Relaxed structures from a DFT study of C on N's site next to a vacancy of N in Si3N4 (P63/m)

They can include metastable forms and reference structures, such as a clean host or a free molecule. Learned potentials proposed many of the starting structures, and made any amorphous part.

A periodic cell (CN94Si72, charge -1, net moment 1 μB), relaxed in DD-r2SCAN (24.8% exact exchange):
167
Lattice="0 -13.1054 0 11.3496 -6.5527 0 -3.7832 6.5527 11.5686" pbc="T T T"
N 8.575 -15.266 0.722
Si 5.373 -14.611 0.726
Si 9.963 -14.23 0.729
N 5.174 -12.898 0.72
N 1.35 -11.151 0.722
N 8.928 -11.147 0.681
Si 7.357 -10.455 0.727
Si -0.218 -10.425 0.716
N -0.013 -8.72 0.707
N 4.781 -8.704 0.728
Si 1.569 -8.055 0.717
Si 9.173 -8.047 0.732
Si 6.204 -7.722 0.742
N 1.403 -6.342 0.719
N 8.973 -6.333 0.717
N 5.156 -4.64 0.742
Si 3.588 -3.907 0.733
N 1.042 -2.177 0.708
N 3.799 -2.196 0.726
Si 2.425 -1.157 0.72
N 7.59 -8.746 0.783
N 6.469 -10.884 2.133
N 10.059 -8.433 2.143
N 0.01 -4.358 2.136
N 10.328 -17.455 2.159
Si 7.774 -15.772 2.17
N 6.203 -15.057 2.17
N 2.383 -13.317 2.169
N 9.934 -13.277 2.164
Si 5.126 -11.939 2.163
Si 2.171 -11.601 2.174
Si 9.726 -11.524 2.182
N 3.742 -10.918 2.168
Si 3.96 -9.207 2.173
N 2.38 -8.514 2.162
N 6.235 -6.825 2.203
Si 1.365 -5.394 2.166
Si 8.955 -5.392 2.169
Si 6.001 -5.105 2.187
N 2.778 -4.394 2.172
N 7.564 -4.377 2.169
Si 0.237 -2.662 2.162
N 8.577 -15.268 3.613
Si 5.373 -14.603 3.615
Si 9.956 -14.215 3.612
N 5.166 -12.888 3.614
N 1.334 -11.157 3.619
C 8.88 -10.9 3.611
Si -0.229 -10.418 3.617
Si 7.221 -10.285 3.611
N -0.02 -8.712 3.614
N 4.708 -8.677 3.615
Si 1.565 -8.051 3.615
Si 9.209 -8.055 3.614
Si 6.298 -7.901 3.614
N 1.397 -6.336 3.615
N 9.053 -6.306 3.614
N 5.154 -4.635 3.613
Si 3.588 -3.906 3.615
N 1.044 -2.183 3.616
N 3.799 -2.193 3.617
Si 2.423 -1.158 3.617
N 6.234 -6.825 5.025
Si 6.001 -5.106 5.038
Si -1.624 -4.971 5.041
Si 5.126 -11.939 5.064
Si 2.171 -11.601 5.065
N 3.742 -10.919 5.066
N 6.468 -10.883 5.089
Si 3.96 -9.207 5.058
N 2.38 -8.515 5.068
N -1.416 -6.723 5.059
Si 1.365 -5.394 5.064
Si 8.955 -5.392 5.06
N 0.01 -4.357 5.093
N 2.778 -4.394 5.058
N 7.564 -4.377 5.056
Si 0.237 -2.662 5.068
Si 7.774 -2.666 5.056
N 6.202 -1.952 5.059
N -1.29 -1.881 5.084
N 2.383 -0.212 5.066
N -1.021 2.202 5.074
N 7.59 -8.745 6.441
N 8.576 -15.266 6.502
N 5.173 -12.897 6.507
N 1.35 -11.153 6.519
N 8.927 -11.145 6.541
Si 7.356 -10.454 6.495
Si -0.217 -10.425 6.518
N -0.013 -8.72 6.519
N 4.781 -8.705 6.503
Si 1.569 -8.055 6.513
Si 9.173 -8.047 6.495
Si -1.386 -7.677 6.494
Si 6.203 -7.722 6.486
N 1.404 -6.341 6.512
N 8.973 -6.333 6.512
N 5.156 -4.64 6.482
Si 3.588 -3.908 6.497
N 1.042 -2.176 6.524
N 3.799 -2.196 6.51
Si 5.373 -1.505 6.504
Si 2.425 -1.157 6.515
Si 3.987 -9.207 7.949
N 6.183 -6.774 7.938
Si 5.99 -5.058 7.934
N 2.778 -4.389 7.947
N 7.566 -4.366 7.946
Si 7.778 -2.658 7.949
Si 5.156 -11.948 7.95
N 3.778 -10.916 7.953
N 6.548 -10.93 7.954
N 2.407 -8.512 7.956
N -1.401 -6.755 7.958
Si 1.375 -5.397 7.953
Si -1.585 -5.04 7.961
N 0 -4.365 7.97
Si 0.215 -2.659 7.957
N 6.202 -1.954 7.952
N -1.36 -1.949 7.952
N 2.395 -0.208 7.961
Si -2.408 1.156 7.954
Si 2.198 1.508 7.958
N -1.016 2.177 7.965
Si 7.36 -10.444 9.394
N 0.004 -8.737 9.407
N 4.794 -8.714 9.395
N 7.571 -8.737 9.378
Si 1.583 -8.059 9.403
Si -1.371 -7.702 9.397
Si 6.195 -7.706 9.391
N 1.403 -6.343 9.4
N -2.416 -4.596 9.41
N 5.156 -4.602 9.375
Si 3.582 -3.897 9.393
N 1.014 -2.16 9.407
N 3.792 -2.188 9.411
Si -2.197 -1.507 9.393
Si 5.373 -1.506 9.4
Si 2.416 -1.155 9.408
N -2.379 0.21 9.399
N 5.186 0.211 9.397
N 1.369 1.947 9.411
Si -0.205 2.66 9.409
N -2.767 4.389 9.395
Si 5.158 -11.948 10.843
N 3.781 -10.918 10.843
N 6.547 -10.925 10.838
Si 3.994 -9.21 10.845
N 2.417 -8.509 10.847
N -1.391 -6.758 10.846
N 6.166 -6.758 10.832
Si 1.373 -5.395 10.846
Si 5.983 -5.042 10.829
N 2.768 -4.378 10.835
N 7.567 -4.366 10.828
Si 7.782 -2.66 10.843
N -1.376 -1.958 10.843
N 6.207 -1.949 10.843
Si -2.408 1.154 10.846
Si -1.586 -5.042 10.853
N -0.004 -4.363 10.853
Si 0.205 -2.654 10.851
N 2.402 -0.22 10.858
Si 2.206 1.495 10.856
N -1.005 2.162 10.853

A periodic cell (CN94Si72, charge +2), relaxed in r2SCAN:
167
Lattice="0 -13.173 0 11.4081 -6.5865 0 -3.8027 6.5865 11.6245" pbc="T T T"
N 8.629 -15.337 0.722
Si 5.395 -14.703 0.718
Si 10.038 -14.322 0.714
N 5.179 -12.985 0.713
N 1.36 -11.214 0.725
N 8.993 -11.194 0.701
Si -0.213 -10.494 0.71
Si 7.408 -10.51 0.748
N 0.002 -8.785 0.705
N 4.818 -8.776 0.734
Si 1.587 -8.11 0.709
Si 9.199 -8.086 0.731
Si 6.215 -7.76 0.734
N 1.427 -6.39 0.718
N 8.989 -6.369 0.729
N 5.181 -4.585 0.711
Si 3.583 -3.904 0.716
N 1.058 -2.191 0.705
N 3.808 -2.197 0.733
Si 2.44 -1.15 0.715
N 7.612 -8.78 0.877
Si 3.968 -9.293 2.144
Si 8.983 -5.388 2.146
Si 6.021 -4.976 2.15
N 0.045 -4.404 2.147
Si 0.3 -2.725 2.148
N 10.385 -17.573 2.173
Si 7.831 -15.806 2.178
N 6.23 -15.144 2.181
N 2.395 -13.384 2.181
N 10.031 -13.374 2.161
Si 5.1 -12.052 2.152
Si 2.166 -11.668 2.181
Si 9.846 -11.642 2.152
N 3.758 -10.989 2.192
N 6.514 -11.038 2.155
N 2.415 -8.562 2.173
N 10.145 -8.49 2.15
N 6.131 -6.741 2.165
Si 1.407 -5.454 2.172
N 2.797 -4.415 2.18
N 7.613 -4.361 2.19
N 8.63 -15.314 3.632
Si 5.399 -14.698 3.635
Si 10.039 -14.295 3.63
N 5.206 -12.967 3.633
N 1.337 -11.224 3.635
Si 7.332 -11.092 3.632
C 9.014 -11.104 3.632
Si -0.225 -10.479 3.631
N -0.005 -8.775 3.629
N 4.765 -8.752 3.632
Si 1.583 -8.112 3.631
Si 9.776 -7.842 3.632
Si 5.657 -7.359 3.632
N 1.441 -6.389 3.633
N 9.028 -6.357 3.631
N 5.172 -4.64 3.632
Si 3.582 -3.909 3.634
N 1.028 -2.172 3.633
N 3.81 -2.199 3.637
Si 2.44 -1.151 3.635
Si 5.1 -12.052 5.114
Si 2.166 -11.668 5.089
N 3.758 -10.989 5.077
N 6.514 -11.039 5.109
Si 3.968 -9.293 5.121
N 2.416 -8.562 5.089
N -1.377 -6.787 5.099
N 6.131 -6.741 5.099
Si 1.407 -5.453 5.095
Si 8.982 -5.388 5.117
Si -1.562 -5.055 5.112
Si 6.021 -4.977 5.113
N 0.045 -4.404 5.119
N 2.797 -4.413 5.09
N 7.613 -4.361 5.072
Si 0.3 -2.724 5.118
Si 7.831 -2.633 5.086
N 6.23 -1.971 5.089
N -1.263 -1.903 5.113
N 2.396 -0.212 5.091
N -1.023 2.185 5.089
N 7.612 -8.781 6.386
N 8.628 -15.337 6.542
N 1.36 -11.217 6.546
Si 7.409 -10.511 6.516
N 0.002 -8.785 6.547
N 4.82 -8.779 6.531
Si 9.199 -8.087 6.532
Si 6.215 -7.761 6.529
Si -1.371 -7.735 6.545
N 1.43 -6.388 6.549
N 8.987 -6.371 6.533
N 3.808 -2.196 6.547
N 5.178 -12.985 6.554
N 8.994 -11.191 6.562
Si -0.213 -10.494 6.551
Si 1.587 -8.109 6.552
N 5.18 -4.585 6.55
Si 3.583 -3.904 6.554
N 1.058 -2.189 6.562
Si 5.395 -1.53 6.553
Si 2.441 -1.15 6.558
Si 5.186 -12.015 7.994
N 3.803 -10.978 7.986
N 6.589 -10.988 7.971
Si 4.01 -9.265 8.002
N 2.429 -8.564 7.996
N -1.398 -6.791 7.998
N 6.202 -6.802 7.967
Si 1.384 -5.431 7.998
Si -1.589 -5.07 8.009
Si 6.017 -5.069 7.993
N 0.002 -4.39 8.004
N 2.784 -4.406 8.002
N 7.604 -4.389 7.982
Si 0.215 -2.677 7.999
Si 7.819 -2.67 7.994
N -1.375 -1.963 7.972
N 6.233 -1.97 8.001
N 2.403 -0.205 8.006
Si -2.425 1.161 8.002
Si 2.21 1.517 7.996
N -1.024 2.175 7.995
Si 7.398 -10.502 9.432
N 0.004 -8.784 9.45
N 4.826 -8.763 9.442
N 7.609 -8.785 9.4
Si 1.594 -8.105 9.448
Si -1.377 -7.742 9.446
Si 6.228 -7.744 9.433
N 1.419 -6.379 9.448
N 5.176 -4.625 9.435
N 1.018 -2.17 9.449
Si -2.209 -1.52 9.434
N -2.396 0.202 9.442
N 5.216 0.208 9.445
N 1.374 1.962 9.446
Si -0.209 2.674 9.447
N -2.784 4.414 9.443
N -2.428 -4.617 9.453
Si 3.595 -3.915 9.456
N 3.807 -2.196 9.484
Si 5.399 -1.516 9.453
Si 2.424 -1.156 9.456
Si 5.183 -12.009 10.885
N 3.802 -10.975 10.9
N 6.582 -10.993 10.887
Si 4.017 -9.256 10.896
N 2.434 -8.556 10.897
N -1.403 -6.79 10.896
N 6.209 -6.794 10.882
Si 1.383 -5.429 10.895
Si -1.593 -5.07 10.9
Si 6.017 -5.072 10.88
N 0 -4.391 10.909
N 2.785 -4.397 10.917
N 7.607 -4.392 10.888
Si 0.206 -2.679 10.889
Si 7.821 -2.678 10.89
N -1.376 -1.978 10.887
N 6.23 -1.964 10.915
N 2.401 -0.214 10.921
Si -2.421 1.153 10.894
Si 2.214 1.52 10.891
N -1.018 2.172 10.896

A periodic cell (CN94Si72), relaxed in r2SCAN:
167
Lattice="0 -13.173 0 11.4081 -6.5865 0 -3.8027 6.5865 11.6245" pbc="T T T"
N 8.63 -15.341 0.723
Si 5.386 -14.701 0.722
Si 10.042 -14.327 0.72
N 5.182 -12.979 0.714
N 1.366 -11.209 0.73
N 8.977 -11.218 0.691
Si -0.212 -10.494 0.725
Si 7.403 -10.512 0.724
N 0.016 -8.783 0.719
N 4.824 -8.761 0.722
Si 1.606 -8.101 0.73
Si 9.188 -8.1 0.735
Si 6.222 -7.741 0.729
N 1.419 -6.378 0.726
N 9.012 -6.376 0.727
N 5.182 -4.625 0.729
Si 3.596 -3.919 0.729
N 3.795 -2.202 0.73
N 0.99 -2.148 0.737
Si 2.413 -1.156 0.733
N 7.596 -8.792 0.79
Si 9.837 -11.642 2.15
N 6.522 -11.018 2.145
N 0.023 -4.373 2.145
N 10.386 -17.57 2.179
Si 7.823 -15.833 2.18
N 6.231 -15.133 2.178
N 2.403 -13.373 2.185
N 10.033 -13.378 2.161
Si 5.11 -12.037 2.158
Si 2.189 -11.649 2.185
N 3.775 -10.963 2.185
Si 4.042 -9.248 2.189
N 9.981 -8.553 2.197
N 2.455 -8.538 2.188
N 6.236 -6.794 2.178
Si 1.387 -5.42 2.175
Si 8.989 -5.424 2.182
Si 6.027 -5.068 2.181
N 2.797 -4.413 2.182
N 7.611 -4.377 2.179
Si 0.178 -2.657 2.19
N 8.629 -15.324 3.633
Si 5.392 -14.695 3.633
Si 10.04 -14.302 3.632
N 5.201 -12.961 3.632
N 1.356 -11.205 3.636
C 9.001 -11.143 3.632
Si 7.333 -10.93 3.631
Si -0.219 -10.482 3.634
N 0.01 -8.771 3.631
N 4.923 -8.776 3.63
Si 1.6 -8.09 3.631
Si 9.057 -8.133 3.633
Si 6.39 -7.762 3.63
N 1.408 -6.367 3.631
N 9.019 -6.369 3.634
N 5.188 -4.615 3.629
Si 3.602 -3.915 3.631
N 0.998 -2.153 3.634
N 3.8 -2.194 3.635
Si 2.414 -1.155 3.635
Si 5.11 -12.037 5.107
Si 2.189 -11.649 5.087
N 3.775 -10.963 5.082
N 6.522 -11.018 5.118
Si 4.043 -9.249 5.072
N 2.455 -8.538 5.073
N -1.375 -6.791 5.103
N 6.237 -6.794 5.081
Si 1.387 -5.42 5.087
Si 8.989 -5.424 5.086
Si -1.571 -5.056 5.114
Si 6.027 -5.068 5.077
N 0.023 -4.372 5.12
N 2.797 -4.413 5.081
N 7.611 -4.377 5.085
Si 0.178 -2.657 5.077
Si 7.823 -2.66 5.087
N -1.426 -1.966 5.069
N 6.231 -1.961 5.088
N 2.402 -0.2 5.087
N -1.022 2.189 5.09
N 8.629 -15.34 6.545
N 1.367 -11.209 6.545
Si -0.212 -10.494 6.544
Si 7.403 -10.512 6.538
N 0.016 -8.783 6.541
N 4.826 -8.762 6.538
N 7.597 -8.792 6.472
Si 1.606 -8.101 6.531
Si 9.189 -8.1 6.532
Si -1.367 -7.741 6.545
Si 6.224 -7.742 6.529
N 1.419 -6.378 6.536
N 9.013 -6.376 6.541
N 5.181 -4.626 6.528
Si 3.595 -3.919 6.534
N 3.794 -2.202 6.542
N 0.99 -2.148 6.531
Si 5.385 -1.528 6.544
Si 2.412 -1.155 6.539
N 5.181 -12.979 6.551
N 8.977 -11.218 6.572
Si 5.179 -12.018 7.999
N 3.8 -10.977 7.989
N 6.583 -10.998 7.991
Si 4.013 -9.261 7.989
N 2.432 -8.556 7.989
N -1.397 -6.798 8.004
N 6.206 -6.798 7.983
Si 1.379 -5.43 7.987
Si -1.592 -5.076 8.011
Si 6.018 -5.072 7.98
N -0.002 -4.39 8.002
N 2.782 -4.409 7.987
N 7.606 -4.389 7.989
Si 0.2 -2.672 7.986
Si 7.817 -2.671 7.995
N -1.388 -1.972 7.986
N 6.226 -1.971 7.995
N 2.395 -0.208 7.994
Si -2.421 1.158 7.993
Si 2.209 1.516 7.994
N -1.021 2.181 7.996
Si 7.395 -10.503 9.445
N 0.002 -8.785 9.45
N 4.821 -8.763 9.442
N 7.606 -8.787 9.425
Si 1.592 -8.106 9.441
Si 6.226 -7.747 9.436
N 1.411 -6.381 9.44
N 5.174 -4.625 9.427
Si 3.592 -3.917 9.441
N 1.012 -2.174 9.44
Si -2.213 -1.518 9.444
Si 5.39 -1.519 9.449
Si 2.417 -1.159 9.445
N -2.393 0.206 9.445
N 5.211 0.206 9.449
N 1.374 1.965 9.448
Si -0.21 2.673 9.449
Si -1.381 -7.746 9.453
N -2.431 -4.624 9.459
N 3.8 -2.199 9.459
N -2.79 4.415 9.453
Si 5.184 -12.015 10.9
N 3.803 -10.975 10.896
N 6.583 -10.992 10.898
Si 4.015 -9.258 10.898
N 2.427 -8.557 10.897
N -1.406 -6.795 10.904
N 6.21 -6.798 10.884
Si 1.377 -5.432 10.89
Si -1.594 -5.072 10.907
Si 6.014 -5.075 10.876
N -0.003 -4.391 10.904
N 2.78 -4.41 10.896
N 7.603 -4.39 10.888
Si 0.209 -2.675 10.895
Si 7.805 -2.671 10.905
N -1.373 -1.969 10.896
N 6.216 -1.973 10.905
N 2.4 -0.211 10.899
Si -2.423 1.156 10.898
Si 2.215 1.516 10.899
N -1.019 2.176 10.901

A periodic cell (CN94Si72, charge -1, net moment 1 μB), relaxed in r2SCAN:
167
Lattice="0 -13.173 0 11.4081 -6.5865 0 -3.8027 6.5865 11.6245" pbc="T T T"
N 8.62 -15.343 0.726
Si 5.4 -14.687 0.729
Si 10.015 -14.304 0.732
N 5.2 -12.965 0.723
N 1.356 -11.209 0.726
N 8.973 -11.204 0.684
Si -0.218 -10.479 0.72
Si 7.395 -10.509 0.73
N -0.012 -8.765 0.711
N 4.806 -8.748 0.731
Si 1.578 -8.096 0.721
Si 9.22 -8.088 0.736
Si 6.235 -7.76 0.746
N 1.411 -6.375 0.723
N 9.02 -6.366 0.72
N 5.182 -4.664 0.745
Si 3.606 -3.928 0.737
N 1.045 -2.186 0.712
N 3.818 -2.207 0.729
Si 2.436 -1.162 0.724
N 7.628 -8.791 0.788
N 6.504 -10.944 2.142
N 0.01 -4.379 2.147
N 10.382 -17.546 2.17
Si 7.814 -15.852 2.18
N 6.235 -15.134 2.18
N 2.395 -13.385 2.18
N 9.985 -13.345 2.175
Si 5.152 -12.002 2.173
Si 2.183 -11.66 2.185
Si 9.777 -11.585 2.192
N 3.763 -10.974 2.179
Si 3.983 -9.253 2.184
N 2.395 -8.557 2.173
N 10.108 -8.477 2.155
N 6.267 -6.857 2.212
Si 1.372 -5.422 2.176
Si 9.001 -5.419 2.18
Si 6.032 -5.13 2.197
N 2.792 -4.417 2.183
N 7.603 -4.399 2.179
Si 0.236 -2.675 2.173
N 8.621 -15.346 3.63
Si 5.4 -14.678 3.632
Si 10.008 -14.288 3.629
N 5.193 -12.955 3.631
N 1.341 -11.215 3.637
C 8.925 -10.967 3.629
Si -0.229 -10.473 3.634
Si 7.262 -10.347 3.629
N -0.019 -8.758 3.631
N 4.739 -8.72 3.633
Si 1.574 -8.092 3.632
Si 9.244 -8.1 3.632
Si 6.342 -7.941 3.631
N 1.404 -6.369 3.632
N 9.1 -6.339 3.632
N 5.181 -4.657 3.63
Si 3.607 -3.926 3.632
N 1.047 -2.192 3.633
N 3.818 -2.204 3.634
Si 2.434 -1.164 3.635
Si 5.152 -12.002 5.089
Si 2.183 -11.66 5.089
N 3.762 -10.974 5.09
N 6.504 -10.944 5.116
Si 3.983 -9.253 5.081
N 2.394 -8.557 5.092
N 6.266 -6.858 5.05
N -1.422 -6.758 5.084
Si 1.372 -5.421 5.088
Si 9.001 -5.419 5.084
Si 6.032 -5.13 5.062
Si -1.632 -4.998 5.066
N 0.01 -4.379 5.117
N 2.792 -4.417 5.082
N 7.603 -4.399 5.08
Si 0.236 -2.675 5.092
Si 7.814 -2.679 5.081
N 6.235 -1.961 5.084
N -1.3 -1.891 5.108
N 2.395 -0.212 5.091
N -1.026 2.213 5.099
N 8.62 -15.343 6.534
N 5.199 -12.965 6.54
Si -0.218 -10.479 6.549
Si 7.394 -10.509 6.527
N -0.012 -8.765 6.55
N 7.628 -8.791 6.471
N 4.806 -8.749 6.534
Si 1.578 -8.096 6.543
Si 9.22 -8.089 6.527
Si 6.234 -7.76 6.518
Si -1.393 -7.717 6.526
N 1.411 -6.374 6.543
N 9.02 -6.366 6.543
N 5.182 -4.663 6.513
Si 3.606 -3.928 6.528
N 3.818 -2.207 6.542
Si 5.401 -1.514 6.536
Si 2.437 -1.163 6.546
N 1.357 -11.21 6.55
N 8.973 -11.203 6.572
N 1.045 -2.186 6.555
Si 5.183 -12.01 7.989
N 3.798 -10.973 7.992
N 6.582 -10.987 7.993
Si 4.008 -9.255 7.987
N 2.42 -8.556 7.994
N -1.408 -6.79 7.996
N 6.215 -6.808 7.976
Si 1.382 -5.425 7.991
Si -1.593 -5.066 8
Si 6.021 -5.083 7.973
N 0 -4.387 8.008
N 2.792 -4.412 7.985
N 7.605 -4.388 7.985
Si 0.215 -2.672 7.995
Si 7.818 -2.672 7.987
N -1.367 -1.959 7.99
N 6.234 -1.964 7.991
N 2.406 -0.208 7.999
Si -2.42 1.162 7.993
Si 2.209 1.516 7.997
N -1.021 2.187 8.003
Si 7.398 -10.498 9.44
N 4.818 -8.758 9.441
N 7.61 -8.782 9.423
Si 1.591 -8.101 9.448
Si -1.379 -7.741 9.443
Si 6.227 -7.745 9.436
N 1.411 -6.376 9.445
N 5.182 -4.626 9.42
Si 3.6 -3.918 9.438
Si -2.208 -1.514 9.439
Si 5.4 -1.514 9.446
N -2.391 0.21 9.445
N 5.214 0.211 9.442
N -2.781 4.413 9.44
N 0.003 -8.782 9.453
N -2.429 -4.62 9.456
N 1.019 -2.171 9.452
N 3.811 -2.199 9.457
Si 2.428 -1.161 9.453
N 1.375 1.957 9.456
Si -0.206 2.674 9.454
Si 5.185 -12.01 10.896
N 3.8 -10.974 10.895
N 6.581 -10.982 10.891
Si 4.014 -9.258 10.897
N 2.429 -8.553 10.899
N -1.399 -6.793 10.899
N 6.198 -6.793 10.884
Si 1.381 -5.423 10.898
Si -1.594 -5.068 10.906
Si 6.013 -5.068 10.881
N -0.004 -4.385 10.905
N 2.782 -4.402 10.887
N 7.606 -4.388 10.881
Si 0.206 -2.667 10.904
Si 7.821 -2.673 10.896
N -1.382 -1.968 10.895
N 6.239 -1.959 10.896
N 2.414 -0.221 10.91
Si -2.421 1.16 10.898
Si 2.217 1.503 10.909
N -1.011 2.172 10.905
